Relaxed crystal structures

LaGa3O3 (R3m), relaxed in r2SCAN:
{"group": "R3m", "cell": {"a": 3.76, "c": 29.202}, "sites": [["La", "3a", 0, 0, 0], ["Ga", "3a", 0, 0, 0.1547], ["Ga", "3a", 0, 0, 0.2383], ["Ga", "3a", 0, 0, 0.7728], ["O", "3a", 0, 0, 0.3032], ["O", "3a", 0, 0, 0.7103], ["O", "3a", 0, 0, 0.9134]]}

LaGa3O3 (P-3), relaxed in r2SCAN:
{"group": "P-3", "cell": {"a": 5.482, "c": 8.973}, "sites": [["Ga", "1a", 0, 0, 0], ["La", "2d", "1/3", "2/3", 0.1133], ["Ga", "2d", "2/3", "1/3", 0.243], ["Ga", "3f", 0.5, 0, 0.5], ["O", "6g", 0.3461, 0.1098, 0.1172]]}

LaGa3O3 (P-3m1), relaxed in r2SCAN:
{"group": "P-3m1", "cell": {"a": 6.356, "c": 7.278}, "sites": [["La", "2d", "1/3", "2/3", 0.0638], ["Ga", "6i", 0.1794, 0.8206, 0.6367], ["O", "6i", 0.4769, 0.5231, 0.7973]]}

LaGa3O3 (Pmma), relaxed in r2SCAN:
{"group": "Pmma", "cell": {"a": 5.401, "b": 7.57, "c": 6.102}, "sites": [["La", "2e", 0.25, 0, 0.2507], ["Ga", "2f", 0.25, 0.5, 0.5542], ["Ga", "4k", 0.25, 0.2576, 0.8056], ["O", "2e", 0.25, 0, 0.6519], ["O", "4g", 0, 0.1822, 0]]}

LaGa3O3 (P1), relaxed in r2SCAN:
{"group": "P1", "cell": {"a": 5.498, "b": 5.511, "c": 9.1, "alpha": 89.94, "beta": 89.08, "gamma": 120.37}, "sites": [["Ga", "1a", 0, 0, 0], ["La", "1a", 0.3292, 0.6647, 0.1118], ["La", "1a", 0.672, 0.3355, 0.8871], ["Ga", "1a", 0.6576, 0.3297, 0.2376], ["Ga", "1a", 0.3433, 0.6712, 0.7615], ["O", "1a", 0.3383, 0.1038, 0.1195], ["O", "1a", 0.8849, 0.2342, 0.1136], ["O", "1a", 0.7549, 0.6512, 0.1134], ["O", "1a", 0.6629, 0.8964, 0.88], ["O", "1a", 0.1169, 0.7666, 0.8866], ["O", "1a", 0.2456, 0.3497, 0.8864], ["Ga", "1a", 0.7667, 0.3948, 0.5012], ["Ga", "1a", 0.2828, 0.8882, 0.5085], ["Ga", "1a", 0.2842, 0.4182, 0.5064]]}

LaGa3O3 (Pc), relaxed in r2SCAN:
{"group": "Pc", "cell": {"a": 32.193, "b": 5.57, "c": 5.536, "beta": 94.49}, "sites": [["La", "2a", 0, 0.7452, 0.025], ["O", "2a", 0.0003, 0.1794, 0.9931], ["Ga", "2a", 0.0604, 0.2498, 0.031], ["Ga", "2a", 0.9399, 0.2496, -0.0239], ["O", "2a", 0.0517, 0.4759, 0.3013], ["O", "2a", 0.9491, 0.4761, 0.2543], ["O", "2a", 0.0695, 0.0233, 0.7607], ["O", "2a", 0.9312, 0.0239, 0.6972], ["La", "2a", 0.1202, 0.7532, 1.0398], ["La", "2a", 0.8798, 0.7531, 0.9304], ["O", "2a", 0.1207, 0.3201, 0.0652], ["O", "2a", 0.8799, 0.3201, -0.0442], ["Ga", "2a", 0.1811, 0.2468, 0.0828], ["Ga", "2a", 0.8191, 0.2474, -0.082], ["O", "2a", 0.1893, 0.4892, 0.3484], ["O", "2a", 0.8114, 0.4887, 0.177], ["O", "2a", 0.1716, 0.0123, 0.8166], ["O", "2a", 0.8291, 0.0125, 0.6607], ["La", "2a", 0.2389, 0.7438, 0.1185], ["La", "2a", 0.7612, 0.7452, -0.0994], ["O", "2a", 0.2427, 0.1658, 1.1079], ["O", "2a", 0.7581, 0.1675, 0.8878], ["Ga", "2a", 0.3044, 0.2935, 0.1432], ["Ga", "2a", 0.6951, 0.2967, -0.135], ["O", "2a", 0.2855, 0.4971, 0.386], ["O", "2a", 0.7151, 0.4972, 0.1259], ["Ga", "2a", 0.3626, 0.0075, 0.161], ["Ga", "2a", 0.6442, -0.0336, -0.1648], ["Ga", "2a", 0.3857, 0.5636, 0.1385], ["Ga", "2a", 0.6182, 0.5235, 0.8381], ["Ga", "2a", 0.4332, 0.1885, 0.2775], ["Ga", "2a", 0.472, 0.4053, 0.6536], ["Ga", "2a", 0.4944, 0.0755, 0.0078], ["Ga", "2a", 0.5736, -0.0009, 0.0493], ["Ga", "2a", 0.5474, 0.4837, 0.5482]]}

LaGa3O3 (P1), relaxed in r2SCAN:
{"group": "P1", "cell": {"a": 5.549, "b": 5.544, "c": 41.668, "alpha": 90.15, "beta": 92.4, "gamma": 120.06}, "sites": [["La", "1a", 0, 0, 0], ["La", "1a", 0.3564, 0.6789, 0.0533], ["La", "1a", 0.7128, 0.3584, 0.1066], ["La", "1a", 0.0696, 0.0374, 0.1608], ["La", "1a", 0.4254, 0.7166, 0.213], ["La", "1a", 0.7807, 0.3949, 0.2634], ["La", "1a", 0.6435, 0.3206, 0.9467], ["La", "1a", 0.2872, 0.6416, 0.8934], ["La", "1a", -0.0697, -0.0379, 0.8392], ["La", "1a", 0.5745, 0.2832, 0.7869], ["La", "1a", 0.2195, 0.6046, 0.7366], ["O", "1a", 0.5622, 0.0006, -0.0003], ["O", "1a", 0.0003, 0.5619, -0.0001], ["O", "1a", 0.4389, 0.4386, -0.0002], ["O", "1a", 0.7942, 0.6786, 0.0533], ["O", "1a", 0.3554, 0.1166, 0.0531], ["O", "1a", 0.9176, 0.24, 0.0532], ["O", "1a", 0.2754, 0.3594, 0.1064], ["O", "1a", 0.713, 0.9206, 0.1067], ["O", "1a", 0.1516, 0.797, 0.1066], ["O", "1a", 0.5074, 0.0368, 0.1601], ["O", "1a", 0.0681, 0.4749, 0.1598], ["O", "1a", 0.6301, 0.5979, 0.1599], ["O", "1a", 0.9858, 0.7179, 0.2134], ["O", "1a", 0.4256, 0.2766, 0.2137], ["O", "1a", 0.8669, 0.1593, 0.2138], ["O", "1a", 0.2178, 0.4089, 0.2656], ["O", "1a", 0.7661, 0.8163, 0.2649], ["O", "1a", 0.3571, 0.9587, 0.2653], ["O", "1a", 0.0813, 0.3203, 0.9465], ["O", "1a", 0.6426, 0.7584, 0.9463], ["O", "1a", 0.2046, 0.8818, 0.9465], ["O", "1a", 0.8495, 0.6421, 0.893], ["O", "1a", 0.2876, 0.2037, 0.8932], ["O", "1a", 0.7258, 0.0799, 0.893], ["O", "1a", 0.3686, -0.0379, 0.8398], ["O", "1a", -0.0701, 0.4003, 0.8396], ["O", "1a", 0.4916, 0.5234, 0.8398], ["O", "1a", 0.1343, 0.284, 0.7859], ["O", "1a", 0.5739, 0.8425, 0.7861], ["O", "1a", 0.0155, 0.7235, 0.7859], ["O", "1a", 0.6401, 0.5915, 0.7345], ["O", "1a", 0.2317, 0.0391, 0.7344], ["O", "1a", 0.7831, 0.1823, 0.7344], ["Ga", "1a", 0.6781, 0.3394, 0.0266], ["Ga", "1a", 0.0346, 0.0187, 0.0801], ["Ga", "1a", 0.3909, 0.6977, 0.1332], ["Ga", "1a", 0.7472, 0.3772, 0.1864], ["Ga", "1a", 0.1045, 0.0569, 0.2427], ["Ga", "1a", 0.4586, 0.7361, 0.2913], ["Ga", "1a", 0.3217, 0.6603, 0.9732], ["Ga", "1a", -0.0348, -0.019, 0.9197], ["Ga", "1a", 0.6089, 0.302, 0.8667], ["Ga", "1a", 0.2526, 0.6228, 0.8135], ["Ga", "1a", -0.1048, -0.0569, 0.7571], ["Ga", "1a", 0.5413, 0.2653, 0.7085], ["Ga", "1a", 0.5423, 0.7981, 0.3482], ["Ga", "1a", 1.0421, 0.8865, 0.3609], ["Ga", "1a", 0.5074, 0.0611, 0.3963], ["Ga", "1a", 0.9122, 0.3535, 0.3483], ["Ga", "1a", 0.1942, 0.4445, 0.4491], ["Ga", "1a", 0.3193, 0.409, 0.3908], ["Ga", "1a", -0.1066, 0.5701, 0.4109], ["Ga", "1a", 0.0565, 0.0616, 0.4891], ["Ga", "1a", 0.8191, 0.5054, 0.4793], ["Ga", "1a", 0.4496, 0.9421, 0.4859], ["Ga", "1a", 0.7044, 0.8596, 0.4382], ["Ga", "1a", 0.5406, 0.8344, 0.5425], ["Ga", "1a", 0.7363, 0.4717, 0.5414], ["Ga", "1a", 1.1807, 0.283, 0.5442], ["Ga", "1a", 0.4766, 0.1313, 0.5891], ["Ga", "1a", 0.102, 0.562, 0.5889], ["Ga", "1a", 0.9076, 0.9234, 0.588], ["Ga", "1a", 0.5203, 0.2642, 0.6508], ["Ga", "1a", 0.0286, 0.2766, 0.6438], ["Ga", "1a", 0.5318, 0.7669, 0.6374], ["Ga", "1a", 0.0211, 0.7696, 0.6483]]}

LaGa3O3 (P-1), relaxed in r2SCAN:
{"group": "P-1", "cell": {"a": 5.486, "b": 3.947, "c": 49.483, "alpha": 90.9, "beta": 88.39, "gamma": 89.87}, "sites": [["Ga", "1a", 0, 0, 0], ["O", "1c", 0, 0.5, 0], ["La", "1e", 0.5, 0.5, 0], ["Ga", "2i", 0.486, 0.0109, 0.0551], ["O", "2i", 0.486, 0.5109, 0.055], ["La", "2i", -0.0141, 0.5109, 0.055], ["Ga", "2i", -0.0281, 0.0218, 0.1101], ["O", "2i", -0.0277, 0.5218, 0.1103], ["La", "2i", 0.4716, 0.5218, 0.1103], ["Ga", "2i", 0.4577, 0.0327, 0.1654], ["O", "2i", 0.4576, 0.5326, 0.1649], ["La", "2i", -0.043, 0.5328, 0.165], ["Ga", "2i", -0.0563, 0.0436, 0.2202], ["O", "2i", -0.0525, 0.5437, 0.2208], ["La", "2i", 0.4413, 0.5433, 0.221], ["Ga", "2i", 0.4323, 0.0547, 0.2763], ["O", "2i", 0.4255, 0.5536, 0.2725], ["La", "2i", -0.0774, 0.5548, 0.2738], ["O", "2i", 0.6998, 0.0042, 0.0226], ["O", "2i", 0.1972, 0.0062, 0.0325], ["O", "2i", 0.775, 0.0156, 0.0777], ["O", "2i", 0.2723, 0.0176, 0.0876], ["O", "2i", 0.6723, 0.026, 0.1328], ["O", "2i", 0.1692, 0.0281, 0.1427], ["O", "2i", 0.7481, 0.0375, 0.1878], ["O", "2i", 0.2444, 0.0392, 0.198], ["O", "2i", 0.6477, 0.0473, 0.243], ["O", "2i", 0.1401, 0.0505, 0.2537], ["O", "2i", 0.7343, 0.0598, 0.2964], ["Ga", "2i", 0.6967, 0.0804, 0.3346], ["Ga", "2i", 0.2183, 1.0489, 0.329], ["Ga", "2i", -0.0202, 0.5644, 0.3527], ["Ga", "2i", 0.4842, 0.6096, 0.3661], ["Ga", "2i", 0.1777, 0.1203, 0.3884], ["Ga", "2i", 0.8552, -0.3166, 0.4041], ["Ga", "2i", 0.1271, 0.3831, 0.4432], ["Ga", "2i", 0.5592, 0.2102, 0.4177], ["Ga", "2i", 0.5198, 0.415, 0.4731], ["Ga", "2i", 0.8126, -0.1124, 0.4578], ["Ga", "2i", 0.2106, 0.9218, 0.4862]]}

LaGa3O3 (Pc), relaxed in r2SCAN:
{"group": "Pc", "cell": {"a": 32.573, "b": 5.51, "c": 5.497, "beta": 93.55}, "sites": [["La", "2a", 0, 0.7448, 0.025], ["O", "2a", -0.0008, 0.1815, 0.9967], ["Ga", "2a", 0.0596, 0.2499, 0.0267], ["Ga", "2a", 0.9397, 0.2501, -0.017], ["O", "2a", 0.0501, 0.4761, 0.2975], ["O", "2a", 0.9479, 0.4784, 0.2585], ["O", "2a", 0.0677, 0.0249, 0.7539], ["O", "2a", 0.9304, 0.0216, 0.7081], ["La", "2a", 0.1199, 0.7552, 1.0295], ["La", "2a", 0.8804, 0.7553, 0.9386], ["O", "2a", 0.119, 0.3188, 0.0558], ["O", "2a", 0.8789, 0.3186, -0.0269], ["Ga", "2a", 0.1793, 0.2501, 0.0692], ["Ga", "2a", 0.8192, 0.2514, -0.0548], ["O", "2a", 0.1876, 0.481, 0.3418], ["O", "2a", 0.8095, 0.4578, 0.2321], ["O", "2a", 0.1698, 0.0187, 0.7969], ["O", "2a", 0.828, 0.0401, 0.6552], ["La", "2a", 0.2398, 0.7439, 0.1092], ["La", "2a", 0.7607, 0.7612, -0.038], ["O", "2a", 0.2391, 0.1779, 1.084], ["O", "2a", 0.7602, 0.1787, 0.9011], ["Ga", "2a", 0.2976, 0.2606, 0.1166], ["O", "2a", 0.287, 0.4836, 0.3761], ["O", "2a", 0.3082, 0.0318, 0.8213], ["Ga", "2a", 0.3658, 0.0856, 0.8167], ["Ga", "2a", 0.3843, 0.408, 0.1663], ["Ga", "2a", 0.4606, 0.2635, 1.0547], ["Ga", "2a", 0.4312, 0.2061, 0.5544], ["Ga", "2a", 0.5174, -0.0742, 0.2371], ["Ga", "2a", 0.5182, 0.5707, -0.1076], ["Ga", "2a", 0.5961, 0.0051, 0.8797], ["Ga", "2a", 0.5969, 0.4935, 0.379], ["Ga", "2a", 0.6613, 0.2506, 0.6563], ["Ga", "2a", 0.6632, 0.2515, 0.1562]]}

LaGa3O3 (P1), relaxed in r2SCAN:
{"group": "P1", "cell": {"a": 5.564, "b": 5.56, "c": 40.935, "alpha": 93.4, "beta": 86.29, "gamma": 120.08}, "sites": [["La", "1a", 0, 0, 0], ["La", "1a", 0.3144, 0.6803, 0.0543], ["La", "1a", 0.6296, 0.3616, 0.1085], ["La", "1a", -0.0567, 0.0421, 0.1638], ["La", "1a", 0.2589, 0.7232, 0.2168], ["La", "1a", 0.5741, 0.4029, 0.2674], ["La", "1a", 0.685, 0.3186, 0.9457], ["La", "1a", 0.3705, 0.6384, 0.8915], ["La", "1a", 0.0558, -0.0435, 0.8363], ["La", "1a", 0.741, 0.2767, 0.7832], ["La", "1a", 0.4256, 0.5964, 0.7323], ["O", "1a", 0.5634, 0.001, -0.0004], ["O", "1a", 0.0007, 0.5629, 0], ["O", "1a", 0.4386, 0.4382, -0.0002], ["O", "1a", 0.7514, 0.6798, 0.0543], ["O", "1a", 0.3134, 0.1171, 0.0539], ["O", "1a", 0.876, 0.2418, 0.0541], ["O", "1a", 0.1935, 0.363, 0.1082], ["O", "1a", 0.6303, 0.9248, 0.1087], ["O", "1a", 0.0682, 0.7996, 0.1084], ["O", "1a", 0.3808, 0.0413, 0.1629], ["O", "1a", -0.0575, 0.4789, 0.1624], ["O", "1a", 0.5045, 0.6028, 0.1628], ["O", "1a", 0.8197, 0.7245, 0.2171], ["O", "1a", 0.2591, 0.2829, 0.2177], ["O", "1a", 0.7011, 0.1649, 0.2173], ["O", "1a", 0.0108, 0.4186, 0.2703], ["O", "1a", 0.5584, 0.8257, 0.2696], ["O", "1a", 0.1484, 0.964, 0.2703], ["O", "1a", 0.1221, 0.318, 0.9457], ["O", "1a", 0.6842, 0.7554, 0.9453], ["O", "1a", 0.2468, 0.88, 0.9454], ["O", "1a", 0.9341, 0.6396, 0.8909], ["O", "1a", 0.3714, 0.2018, 0.8913], ["O", "1a", 0.8087, 0.0767, 0.8912], ["O", "1a", 0.493, -0.0439, 0.8371], ["O", "1a", 0.055, 0.3939, 0.8368], ["O", "1a", 0.617, 0.5173, 0.8368], ["O", "1a", 0.3013, 0.2778, 0.7819], ["O", "1a", 0.7428, 0.8378, 0.7825], ["O", "1a", 0.1825, 0.7182, 0.7824], ["O", "1a", 0.8486, 0.5811, 0.73], ["O", "1a", 0.4411, 0.0321, 0.7296], ["O", "1a", 0.9877, 0.1703, 0.7292], ["Ga", "1a", 0.6572, 0.3402, 0.0271], ["Ga", "1a", -0.028, 0.0211, 0.0815], ["Ga", "1a", 0.2867, 0.7017, 0.1355], ["Ga", "1a", 0.6017, 0.3825, 0.1895], ["Ga", "1a", -0.0849, 0.0642, 0.2472], ["Ga", "1a", 0.2327, 0.7446, 0.2969], ["Ga", "1a", 0.3426, 0.6593, 0.9727], ["Ga", "1a", 0.0279, -0.0214, 0.9183], ["Ga", "1a", 0.7131, 0.2976, 0.8643], ["Ga", "1a", 0.3984, 0.6172, 0.8102], ["Ga", "1a", 0.0855, -0.0645, 0.7526], ["Ga", "1a", 0.7703, 0.2576, 0.7033], ["Ga", "1a", 0.3283, 0.8344, 0.3553], ["Ga", "1a", 0.9007, 0.1913, 0.3456], ["Ga", "1a", 0.4991, 0.3858, 0.3494], ["Ga", "1a", 0.1254, 1.1148, 0.3988], ["Ga", "1a", 0.9156, 0.5187, 0.3973], ["Ga", "1a", 0.5801, 0.7378, 0.3998], ["Ga", "1a", 0.2796, 0.2033, 0.4558], ["Ga", "1a", 0.8305, 0.3997, 0.4559], ["Ga", "1a", 0.455, 0.8398, 0.456], ["Ga", "1a", 0.0894, 0.7885, 0.5009], ["Ga", "1a", 0.5496, 0.5746, 0.4996], ["Ga", "1a", 0.8781, 1.116, 0.4991], ["Ga", "1a", 0.2541, 0.8594, 0.5577], ["Ga", "1a", 0.8176, 0.2593, 0.5562], ["Ga", "1a", 0.4049, 0.4185, 0.5566], ["Ga", "1a", 0.0655, 1.1396, 0.6023], ["Ga", "1a", 0.8154, 0.6084, 0.6], ["Ga", "1a", 0.5372, 0.8512, 0.6022], ["Ga", "1a", 0.2041, -0.1234, 0.6495], ["Ga", "1a", 0.768, 0.2999, 0.6446], ["Ga", "1a", 0.3579, 0.4588, 0.6497]]}

LaGa3O3 (P21), relaxed in r2SCAN:
{"group": "P2_1", "cell": {"a": 33.275, "b": 5.504, "c": 5.557, "beta": 90.54}, "sites": [["La", "2a", 0, 0.025, 0.7454], ["O", "2a", 0, 0.9958, 0.18], ["Ga", "2a", 0.0583, 0.0051, 0.2532], ["Ga", "2a", 0.0583, 0.5052, 0.7535], ["O", "2a", 0.0497, 0.2785, 0.4795], ["O", "2a", 0.0496, 0.7786, 0.526], ["O", "2a", 0.0669, 0.7313, 0.0268], ["O", "2a", 0.0669, 0.2312, 0.981], ["La", "2a", 0.1165, 0.9879, 0.7603], ["La", "2a", 0.1163, 0.4877, 0.2533], ["O", "2a", 0.1166, 0.0113, 0.3267], ["O", "2a", 0.1165, 0.5116, 0.6867], ["Ga", "2a", 0.1753, 0.0023, 0.2574], ["Ga", "2a", 0.1751, 0.5026, 0.7635], ["O", "2a", 0.1831, 0.2653, 0.5004], ["O", "2a", 0.1832, 0.7655, 0.5244], ["O", "2a", 0.1656, 0.7388, 0.0233], ["O", "2a", 0.1657, 0.2403, 0.9967], ["La", "2a", 0.2319, 0.0125, 0.7571], ["La", "2a", 0.2314, 0.5117, 0.2712], ["O", "2a", 0.2339, 0.9995, 0.1812], ["O", "2a", 0.2349, 0.4995, 0.8471], ["Ga", "2a", 0.2953, 0.0041, 0.3076], ["Ga", "2a", 0.2941, 0.5071, 0.7298], ["O", "2a", 0.2771, 0.2599, 0.5091], ["O", "2a", 0.2771, 0.757, 0.5179], ["Ga", "2a", 0.3532, 0.0187, 0.0413], ["Ga", "2a", 0.3576, 0.4689, -0.0415], ["Ga", "2a", 0.3737, 1.0317, 0.5683], ["Ga", "2a", 0.4001, 0.5121, 0.5828], ["Ga", "2a", 0.463, 0.0556, 1.0909], ["Ga", "2a", 0.4737, 0.4521, 0.3686], ["Ga", "2a", 0.4612, 0.5055, 0.8843], ["Ga", "2a", 0.409, 0.7403, 0.1938], ["Ga", "2a", 0.4507, 0.058, 0.6161]]}

LaGa3O3 (P21/m), relaxed in r2SCAN:
{"group": "P2_1/m", "cell": {"a": 5.923, "b": 5.24, "c": 8.457, "beta": 93.11}, "sites": [["La", "2e", 0.2438, 0.25, 0.0189], ["Ga", "2e", 0.5708, 0.25, 0.4797], ["Ga", "2e", 0.7818, 0.25, 0.241], ["Ga", "2e", 0.8848, 0.25, 0.6762], ["O", "2e", 0.6314, 0.25, 0.0346], ["O", "4f", 0.0068, 0.0046, 0.8167]]}

LaGa3O3 (P-1), relaxed in r2SCAN:
{"group": "P-1", "cell": {"a": 3.983, "b": 6.853, "c": 25.623, "alpha": 86.45, "beta": 85.71, "gamma": 89.99}, "sites": [["La", "2i", 0.1469, 0.4317, 0.2109], ["La", "2i", 0.2493, 0.7567, 0.0011], ["La", "2i", 0.3505, 0.0782, 0.788], ["Ga", "2i", 0.0308, 0.6283, 0.4096], ["Ga", "2i", -0.0081, 0.9992, 0.5499], ["Ga", "2i", 0.0523, 0.267, 0.3783], ["Ga", "2i", 0.1546, 0.7775, 0.3223], ["Ga", "2i", 0.1995, 0.1732, 0.1053], ["Ga", "2i", 0.3013, 0.4985, 0.8941], ["Ga", "2i", 0.4194, 0.8083, 0.6792], ["Ga", "2i", 0.501, 0.7618, 0.4677], ["Ga", "2i", 0.4814, 0.6067, 0.5594], ["O", "2i", 0.1251, 0.7307, 0.2525], ["O", "2i", 0.1668, 0.0744, 0.1743], ["O", "2i", 0.1961, 0.4535, 0.1115], ["O", "2i", 0.2302, 0.0594, 0.0412], ["O", "2i", 0.268, 0.3981, 0.9628], ["O", "2i", 0.2977, 0.778, 0.9007], ["O", "2i", 0.3323, 0.3857, 0.8298], ["O", "2i", 0.3704, 0.729, 0.7513], ["O", "2i", 0.4326, 0.0788, 0.6907]]}

LaGaO3 (P21/m), relaxed in r2SCAN:
{"group": "P2_1/m", "cell": {"a": 6.791, "b": 4.045, "c": 5.65, "beta": 108.86}, "sites": [["La", "2e", 0.7579, 0.25, 0.0076], ["Ga", "2e", 0.337, 0.25, 0.4978], ["O", "2e", 0.3428, 0.25, 0.8263], ["O", "2e", 0.6268, 0.25, 0.526], ["O", "2e", 0.1235, 0.25, 0.1955]]}
